Relaxed structures: amorphous Ge35Si20Sb15Te30

A learned potential made each cell by melting and quenching, and DFT then relaxed it at 0 K.

A cell of the glass, with its volume free (Ge34Sb14Si19Te29), relaxed in r2SCAN+rVV10:
96
Lattice="14.1341 0 0 0 14.1341 0 0 0 14.1341" pbc="T T T"
Sb 13.762 4.25 0.028
Sb 12.235 11.383 0.048
Te 7.401 4.36 0.224
Te 1.86 10.336 0.17
Si 11.089 1.153 0.475
Si 9.937 4.736 0.574
Ge 12.89 6.679 0.885
Ge 0.152 12.979 1.032
Sb 8.593 0.906 1.249
Ge 3.064 1.421 1.197
Ge 4.046 9.501 1.268
Ge 6.058 6.258 1.555
Ge 5.351 0.646 1.693
Ge 5.709 11.278 1.827
Ge 12.905 0.676 1.931
Sb 7.96 8.138 2.006
Si 13.771 2.86 2.246
Te 9.032 12.441 2.18
Si 3.009 4.505 2.35
Sb 1.562 6.662 2.57
Si 9.924 4.231 2.933
Ge 11.932 7.134 3.109
Si 5.164 4.633 3.158
Ge 1.449 12.3 3.192
Ge 3.218 8.565 3.347
Te 4.133 12.909 3.307
Si 8.41 2.421 3.4
Ge 5.949 2.364 3.502
Sb 1.873 2.463 3.469
Ge 9.576 6.608 3.536
Si 12.115 3.558 3.722
Te 12.43 9.619 3.658
Sb 12.116 13.368 4.114
Te 6.815 9.575 4.238
Ge 1.915 10.258 4.582
Ge 12.729 5.558 4.846
Ge 4.885 8.023 5.03
Ge 0.788 6.502 5.08
Ge 11.65 1.646 5.172
Te 0.525 13.597 5.297
Ge 0.056 8.878 5.439
Si 9.309 1.83 5.486
Sb 5.126 5.45 5.617
Te 9.642 8.13 5.906
Ge 5.764 2.071 6.115
Ge 2.616 5.748 6.543
Ge 7.757 6.314 6.462
Te 10.239 12.13 6.543
Te 6.447 13.498 6.528
Sb 9.502 4.196 6.618
Te 3.173 11.212 6.719
Si 8.905 14.125 6.914
Si 11.887 5.244 7.02
Te 3.218 1.492 7.08
Si 4.402 9.052 7.152
Te 12.831 1.38 7.717
Te 13.198 9.247 7.823
Ge 2.075 3.779 7.906
Ge 11.288 7.405 7.886
Ge 13.651 3.898 8.073
Te 6.558 9.589 8.371
Te 2.948 7.474 8.495
Te 6.068 3.44 8.742
Si 8.598 3.28 8.842
Ge 7.385 7.102 8.847
Ge 9.162 0.978 9.103
Sb 5.716 13.051 9.286
Ge 4.407 1.433 9.76
Si 11.409 1.306 9.885
Sb 9.715 7.312 10.178
Te 2.813 4.076 10.33
Te 10.429 10.94 10.348
Te 0.109 12.286 10.402
Te 13.407 4.683 10.547
Ge 9.261 4.67 10.643
Sb 5.466 6.183 10.637
Si 7.673 14.083 10.647
Ge 11.239 3.376 11.202
Si 12.857 0.056 11.275
Te 13.606 8.432 11.339
Ge 7.02 4.175 11.641
Si 12.673 10.738 11.653
Ge 9.252 12.708 11.93
Te 0.508 1.657 12.118
Te 6.43 1.546 12.245
Te 6.513 8.197 12.447
Te 2.639 6.851 12.791
Ge 11.292 13.568 12.992
Te 5.689 12.321 13.24
Sb 2.063 13.827 13.482
Si 11.396 3.256 13.614
Te 10.468 7.067 13.848
Ge 0.501 8.139 13.77
Sb 8.176 11.19 13.818
Te 3.33 3.723 14.069
Si 4.7 7.6 14.102

A cell of the glass, with its volume free (Ge35Sb16Si20Te30), relaxed in r2SCAN+rVV10:
101
Lattice="14.3047 0 0 0 14.3047 0 0 0 14.3047" pbc="T T T"
Si 12.339 7.323 0.062
Ge 3.193 9.949 0.227
Ge 4.097 3.227 0.646
Te 0.43 6.896 0.669
Si 8.796 2.986 1.122
Sb 10.109 10.327 1.242
Si 11.035 3.798 1.286
Ge 0.613 2.025 1.433
Si 12.534 1.984 1.572
Sb 8.939 0.435 1.683
Te 14.235 10.421 1.795
Si 6.388 12.054 2.034
Te 10.9 7.798 2.097
Ge 6.265 0.22 2.329
Ge 5.681 7.046 2.279
Ge 4.14 11.084 2.348
Sb 12.106 12.026 2.604
Te 2.877 13.353 2.621
Te 7.4 4.33 2.777
Ge 8.143 10.723 3.053
Te 4.063 3.192 3.329
Te 3.02 7.442 3.32
Si 1.692 2.394 3.547
Ge 6.93 8.716 3.737
Ge 12.164 1.203 3.809
Te 10.984 4.82 3.778
Si 9.799 0.985 4.051
Te 0.462 4.512 4.238
Si 3.353 9.801 4.249
Ge 13.762 13.712 4.378
Ge 8.932 3.209 4.681
Ge 11.609 10.857 4.972
Ge 12.651 3.212 5.117
Sb 6.486 13.645 5.144
Te 8.42 7.167 5.233
Ge 9.235 11.362 5.165
Ge 1.258 0.852 5.329
Ge 5.363 9.568 5.414
Sb 3.08 13.228 5.438
Ge 3.066 5.638 5.527
Sb 1.296 10.87 5.499
Si 9.067 13.71 5.596
Te 12.429 8.575 5.866
Te 5.983 1.725 6.546
Te 12.509 12.816 6.576
Si 6.056 11.494 6.672
Te 5.172 7.275 6.84
Te 9.555 4.275 7.051
Te 0.998 6.756 7.191
Si 8.148 10.625 7.194
Ge 0.642 1.684 7.544
Si 8.547 8.317 7.503
Ge 12.662 2.752 7.582
Si 9.329 14.107 7.884
Ge 10.9 8.565 7.981
Ge 2.323 10.335 7.97
Ge 3.102 8.022 8.234
Ge 4.402 11.563 8.394
Si 7.487 1.153 8.507
Te 2.488 3.252 8.63
Sb 0.561 13.465 8.555
Ge 11.169 1.137 8.762
Si 9.078 11.967 8.86
Si 8.322 3.28 9.032
Si 0.8 5.046 9.098
Te 3.622 13.884 9.23
Ge 12.747 4.58 9.3
Sb 11.324 10.777 9.525
Ge 11.688 6.847 9.598
Ge 7.415 7.431 9.591
Te 6.475 4.823 9.666
Sb 5.694 10.022 10.072
Sb 1.144 10.74 10.341
Te 12.86 14.24 10.389
Ge 10.137 2.6 10.482
Te 3.643 7.023 10.605
Ge 7.354 12.064 10.57
Sb 6.297 0.263 10.682
Sb 13.788 8.219 10.72
Ge 9.537 7.342 10.906
Ge 1.224 6.203 11.156
Si 10.213 9.578 11.645
Sb 12.382 3.461 11.796
Ge 3.471 9.795 11.76
Te 9.026 0.794 12.05
Te 1.833 1.406 12.203
Si 12.268 9.023 12.737
Sb 8.743 11.556 12.816
Sb 7.471 3.318 13.114
Ge 0.363 5.01 13.147
Te 8.937 6.192 13.197
Te 4.275 12.185 13.169
Te 13.857 10.918 13.388
Ge 11.366 5.248 13.605
Te 5.245 5.199 13.766
Ge 1.826 3.263 14.017
Te 5.58 1.225 14.054
Te 12.268 0.128 14.152
Si 6.451 11.137 14.162
Te 5.702 8.662 14.27
Sb 0.828 14.071 14.301

A cell of the glass, with its volume free (Ge34Sb14Si20Te29), relaxed in r2SCAN+rVV10:
97
Lattice="13.9946 0 0 0 13.9946 0 0 0 13.9946" pbc="T T T"
Sb 3.12 10.925 0.04
Si 1.087 7.435 0.144
Ge 12.128 10.111 0.537
Sb 13.522 3.375 0.729
Si 10.533 13.371 0.68
Si 5.154 7.157 0.79
Sb 10.595 7.982 1.136
Ge 6.746 8.945 1.078
Ge 6.783 12.962 1.193
Ge 9.261 3.193 1.339
Ge 6.824 3.726 1.611
Ge 5.347 10.932 1.598
Ge 12.727 13.806 1.577
Te 5.562 1.371 2.194
Si 13.24 11.525 2.178
Ge 1.614 10.979 2.273
Ge 0.834 7.252 2.516
Te 9.002 12.309 2.481
Te 1.849 3.014 2.607
Sb 11.755 4.559 2.927
Si 4.53 6.415 2.888
Ge 8.622 8.96 2.867
Si 2.381 5.476 3.161
Te 2.451 13.235 3.325
Sb 12.314 7.335 3.379
Ge 12.264 1.294 3.495
Si 6.333 5.07 3.567
Sb 9.461 1.752 3.663
Si 1.94 9.063 3.708
Te 8.543 6.324 3.899
Si 4.072 8.306 4.179
Te 5.483 10.387 4.167
Te 12.127 11.314 4.466
Ge 6.844 1.323 4.572
Sb 13.757 3.459 4.721
Ge 6.19 12.947 5.193
Ge 12.653 13.829 5.42
Ge 8.532 9.338 5.505
Sb 5.667 3.556 5.574
Te 2.05 5.407 5.626
Si 2.402 12.367 5.712
Sb 10.306 3.31 5.949
Te 1.152 10.059 6.021
Sb 10.953 8.327 6.395
Te 8.432 12.034 6.378
Te 2.231 1.851 6.594
Sb 4.352 7.377 6.566
Si 0.782 13.748 6.606
Si 4.423 12.785 6.917
Ge 7.873 3.934 6.995
Ge 6.887 8.243 7.015
Te 11.169 0.891 7.356
Te 13.677 6.482 7.689
Ge 12.995 3.794 7.848
Ge 2.901 9.263 7.89
Ge 7.994 6.223 7.969
Si 3.677 0.551 8.285
Te 11.831 10.119 8.366
Si 4.503 10.993 8.409
Ge 10.262 6.856 8.576
Te 7.559 1.917 8.735
Si 6.45 9.793 8.805
Te 0.259 12.836 8.853
Te 4.462 5.033 8.973
Te 8.12 11.676 9.174
Te 10.807 4.378 9.299
Ge 5.011 2.193 9.581
Te 0.623 2.856 10.009
Ge 6.639 6.217 9.977
Ge 1.735 8.712 10.05
Si 13.95 7.045 10.073
Ge 10.182 8.868 10.133
Ge 2.359 13.879 10.274
Te 4.23 11.89 10.732
Ge 5.976 8.454 10.795
Si 0.956 5.185 11.048
Si 3.262 5.488 11.141
Ge 3.639 7.863 11.382
Ge 12.105 7.87 11.362
Sb 12.996 0.775 11.485
Te 0.835 10.717 11.538
Ge 8 2.354 11.559
Te 5.662 1.139 12.075
Te 7.658 5.136 12.189
Te 11.211 2.63 12.629
Te 7.747 9.245 12.61
Sb 7.465 12.985 12.572
Te 10.991 11.754 12.788
Te 11.549 5.981 13.029
Ge 13.587 8.943 12.979
Sb 3.521 3.823 13.104
Ge 1.079 5.13 13.423
Ge 9.183 1.149 13.735
Ge 3.285 8.264 13.741
Te 2.44 0.223 13.947
Si 0.116 0.882 13.878
Si 5.698 5.038 13.891

A cell of the glass, with its volume free (Ge36Sb16Si20Te31), relaxed in r2SCAN+rVV10:
103
Lattice="14.4252 0 0 0 14.4252 0 0 0 14.4252" pbc="T T T"
Ge 3.089 5.708 0.086
Te 0.518 6.763 0.143
Te 2.252 12.684 0.434
Sb 6.944 5.024 0.59
Si 8.409 9.359 0.813
Ge 10.81 2.899 0.993
Ge 2.817 10.219 1.028
Si 10.098 13.225 1.031
Ge 5.665 2.691 1.113
Te 13.617 0.906 1.152
Ge 9.177 1.013 1.381
Ge 6.226 8.366 1.446
Sb 6.329 12.547 1.649
Te 13.137 10.133 1.668
Te 9.743 7.4 1.846
Sb 3.257 1.771 1.898
Ge 0.966 8.756 1.932
Ge 8.81 11.396 2.118
Sb 2.376 4.473 2.451
Ge 11.977 13.678 2.515
Te 4.879 10.238 2.784
Ge 1.198 13.594 2.827
Ge 7.453 7.036 3.182
Si 13.703 12.115 3.179
Ge 6.373 2.519 3.521
Si 8.152 0.923 3.571
Ge 4.401 5.305 3.979
Te 9.966 4.215 4.251
Ge 7.236 4.749 4.312
Ge 1.066 7.971 4.321
Sb 7.477 12.988 4.333
Te 14.277 5.541 4.388
Si 11.735 0.409 4.643
Te 14.016 1.572 4.734
Sb 3.791 7.758 4.728
Te 2.739 12.43 4.702
Te 7.382 9.068 4.888
Sb 12.83 8.948 5.017
Sb 4.295 1.603 5.079
Ge 9.766 1.767 5.146
Ge 13.504 11.478 5.502
Si 4.439 4.042 6.074
Sb 9.941 8.612 6.081
Si 11.915 13.136 6.241
Ge 5.923 14.075 6.22
Ge 11.039 6.068 6.466
Si 6.56 4.851 6.638
Si 1.273 11.507 6.563
Te 9.638 12.349 6.841
Te 5.192 11.677 6.995
Sb 0.337 5.977 7.137
Si 14.165 1.603 7.26
Te 2.151 9.122 7.263
Ge 8.981 1.798 7.571
Sb 6.008 7.296 7.567
Te 12.7 8.013 7.709
Te 2.111 0.818 7.867
Te 2.942 4.429 8.139
Ge 12.721 14.329 8.11
Si 7.085 0.409 8.176
Si 8.036 3.936 8.223
Te 13.348 3.728 8.284
Ge 9.623 5.681 8.523
Si 1.584 12.811 8.517
Te 9.148 9.494 8.701
Si 4.13 6.475 9.205
Te 5.308 1.803 9.291
Si 8.055 7.324 9.32
Te 10.718 0.909 9.455
Si 5.391 11.744 9.472
Ge 10.06 12.428 9.553
Si 14 13.077 9.66
Ge 2.42 8.245 9.791
Te 13.086 10.762 9.986
Si 6.826 3.573 10.234
Te 5.559 9.387 10.163
Te 7.425 13.255 10.189
Ge 3.199 12.35 10.337
Te 0.414 6.596 10.568
Te 10.903 4.694 10.652
Ge 5.156 5.199 10.973
Sb 2.585 0.43 11.28
Ge 2.37 10.204 11.365
Ge 8.133 7.437 11.738
Ge 0.069 14.126 11.749
Sb 13.774 2.263 12.046
Sb 8.592 2.588 11.99
Ge 0.089 10.581 12.235
Te 3.136 4.106 12.361
Si 9.98 6.106 12.523
Ge 13.982 8.153 12.453
Sb 8.545 9.922 12.657
Ge 6.27 6.31 12.783
Te 11.45 8.13 13.132
Te 11.047 13.488 13.062
Te 5.951 11.27 13.183
Ge 3.841 9.69 13.278
Si 11.899 1.463 13.712
Sb 1.759 1.68 13.812
Ge 13.944 12.603 13.795
Ge 9.264 4.265 13.968
Te 7.091 0.951 14.053
Ge 4.707 7.576 14.062

A cell of the glass, with its volume free (Ge34Sb14Si20Te29), relaxed in r2SCAN+rVV10:
97
Lattice="14.1991 0 0 0 14.1991 0 0 0 14.1991" pbc="T T T"
Si 7.871 4.496 0.002
Si 9.117 0.704 0.181
Te 5.642 7.488 0.24
Te 1.091 7.615 0.67
Si 12.905 4.02 0.797
Ge 14.062 9.948 0.997
Si 9.014 2.811 1.18
Te 0.995 2.964 1.336
Ge 9.239 7.694 1.3
Ge 5.949 9.89 1.317
Si 9.98 11.146 1.416
Si 7.425 6.178 1.529
Ge 1.987 11.155 1.617
Ge 13.258 6.259 1.651
Sb 1.699 13.821 1.743
Te 12.301 13.981 1.767
Si 9.769 13.393 1.878
Te 4.417 0.307 2.056
Si 8.265 9.752 2.184
Te 11.071 3.498 2.528
Ge 12.048 10.246 2.523
Te 3.907 10.027 3.024
Te 7.384 2.562 3.1
Te 11.332 7.615 3.057
Sb 4.183 5.081 3.382
Si 6.793 5.001 3.455
Sb 0.807 5.759 3.598
Te 8.535 13.59 4.087
Ge 12.85 13.817 4.318
Ge 1.069 0.144 4.363
Te 0.85 8.501 4.495
Sb 8.958 9.271 4.69
Te 12.273 11.334 5.073
Sb 4.169 7.286 5.244
Te 13.479 4.197 5.388
Te 8.287 5.683 5.38
Ge 3.248 3.642 5.495
Ge 1.145 2.365 5.557
Ge 9.667 11.698 5.55
Te 11.296 0.859 6.014
Sb 5.382 11.555 5.963
Te 2.06 12.638 6.067
Te 5.333 2.371 6.413
Si 6.428 6.978 6.508
Ge 6.946 9.366 6.456
Ge 2.873 5.65 6.86
Te 13.74 8.41 6.904
Si 0.696 1.664 7.832
Te 3.847 9.983 7.885
Si 12.749 0.741 8.082
Ge 0.967 6.608 8.106
Te 10.31 8.126 8.129
Ge 9.316 11.975 8.051
Si 5.811 13.132 8.089
Ge 2.307 14.164 8.235
Si 4.512 0.856 8.266
Te 8.71 1.824 8.496
Ge 8.299 9.759 8.469
Te 11.505 4.573 8.825
Te 6.598 5.932 8.807
Ge 4.059 5.648 8.971
Si 7.894 13.667 8.952
Sb 13.455 12.7 9.202
Si 13.898 5.077 9.464
Ge 11.262 1.986 9.616
Si 1.024 3.182 9.569
Ge 4.707 11.716 9.688
Ge 11.085 11.763 9.667
Te 2.635 7.607 10.008
Ge 11.277 9.393 10.192
Ge 3.258 3.767 10.266
Si 4.593 1.781 10.463
Sb 2.397 12.757 10.625
Te 7.477 8.88 10.953
Te 13.704 9.263 11.109
Ge 7.733 13.034 11.267
Sb 6.898 2.627 11.36
Ge 6.263 11.126 11.492
Ge 0.017 2.259 11.614
Ge 10.054 12.641 11.7
Sb 14.177 5.932 11.924
Sb 13.618 13.809 11.929
Te 8.84 5.451 12.116
Ge 3.379 0.597 12.227
Ge 9.936 8.936 12.201
Sb 10.939 0.848 12.354
Sb 12.234 3.874 12.491
Sb 2.711 4.869 12.597
Ge 7.143 0.496 12.974
Si 1.868 2.472 13.111
Ge 13.166 11.011 13.066
Te 2.777 10.709 13.322
Ge 10.669 10.949 13.348
Ge 10.607 6.954 13.493
Ge 5.229 11.475 13.696
Te 5.576 3.546 13.771
Si 5.01 13.923 13.847

A cell of the glass, with its volume free (Ge36Sb16Si20Te31), relaxed in r2SCAN+rVV10:
103
Lattice="14.5261 0 0 0 14.5261 0 0 0 14.5261" pbc="T T T"
Si 5.569 0.101 0.318
Sb 14.005 6.113 0.286
Ge 1.976 3.231 0.368
Sb 2.336 5.871 0.83
Si 10.156 9.266 0.93
Sb 10.528 0.869 1.191
Ge 13.086 1.761 1.409
Ge 3.904 13.214 1.434
Si 14.494 14.321 1.374
Ge 13.773 10.578 1.726
Si 10.955 12.844 1.781
Te 6.978 1.425 1.897
Te 8.097 10.027 2.242
Te 1.631 9.595 2.332
Si 2.577 2.135 2.439
Ge 12.011 9.007 2.43
Si 2.008 14.39 2.498
Ge 13.19 12.76 2.595
Ge 13.104 6.839 2.77
Te 5.705 4.918 2.956
Te 9.564 4.862 2.965
Ge 4.907 2.449 3.096
Si 9.631 11.692 3.4
Te 5.154 12.084 3.432
Ge 13.457 3.03 3.487
Ge 1.907 5.626 3.472
Ge 11.979 4.997 3.907
Sb 9.892 1.355 3.974
Si 1.285 3.375 3.987
Te 4.741 8.271 4.375
Sb 0.45 7.593 4.521
Sb 10.651 9.555 4.634
Ge 4.01 5.805 4.706
Ge 8.684 13.531 4.653
Si 13.559 13.735 4.714
Ge 12.463 1.307 4.864
Te 1.576 13.681 4.924
Si 6.279 13.74 4.984
Sb 7.961 5.291 5.251
Sb 5.184 1.515 5.556
Si 11.993 4.782 6.289
Te 2.019 2.92 6.426
Ge 7.373 2.886 6.423
Te 7.631 10.035 6.436
Ge 12.277 12.845 6.49
Ge 12.248 10.413 6.613
Si 5.302 9.081 6.676
Ge 9.986 13.703 6.698
Si 3.768 4.788 6.909
Te 14.089 6.041 6.902
Te 0.273 10.287 7.022
Te 3.76 11.062 6.983
Ge 5.575 12.936 7.236
Sb 12.753 2.366 7.295
Te 9.901 5.674 7.336
Sb 9.809 1.78 7.407
Ge 5.747 3.858 8.124
Te 2.74 6.676 8.289
Si 7.249 11.626 8.359
Te 3.725 14.447 8.521
Ge 9.492 12.324 8.619
Ge 5.121 7.72 8.651
Te 12.82 14.032 8.684
Ge 10.964 10.334 8.776
Sb 13.597 8.423 8.991
Sb 9.263 8.356 9.391
Ge 4.73 2.114 9.599
Sb 6.641 5.78 9.789
Ge 9.854 1.494 10.086
Te 0.765 1.054 10.414
Ge 4.653 9.332 10.476
Sb 2.244 10.539 10.539
Ge 6.573 10.911 10.506
Te 11.287 6.865 10.622
Te 12.723 10.766 10.684
Te 11.71 3.272 10.767
Sb 2.718 3.566 10.83
Te 9.6 13.477 10.943
Si 6.187 1.21 11.299
Ge 6.856 13.323 11.438
Te 0.151 7.191 11.539
Te 8.179 2.732 11.614
Ge 4.718 5.442 11.759
Te 8.366 9.524 11.824
Sb 3.717 12.663 11.875
Ge 13.573 2.145 12.177
Si 4.388 7.86 12.386
Ge 12.332 8.624 12.518
Ge 2.113 8.664 12.511
Ge 1.826 14.439 12.554
Te 12.451 14.411 12.835
Si 2.87 2.08 13.008
Si 5.114 1.795 13.286
Te 5.889 4.179 13.835
Ge 14.019 10.96 13.767
Si 0.022 13.37 13.798
Te 7.272 12.984 13.999
Te 9.839 7.269 14.09
Ge 3.679 11.358 14.232
Te 10.682 11.456 14.165
Te 5.385 9.238 14.326
Si 1.667 10.123 14.341
Ge 14.074 3.376 14.382
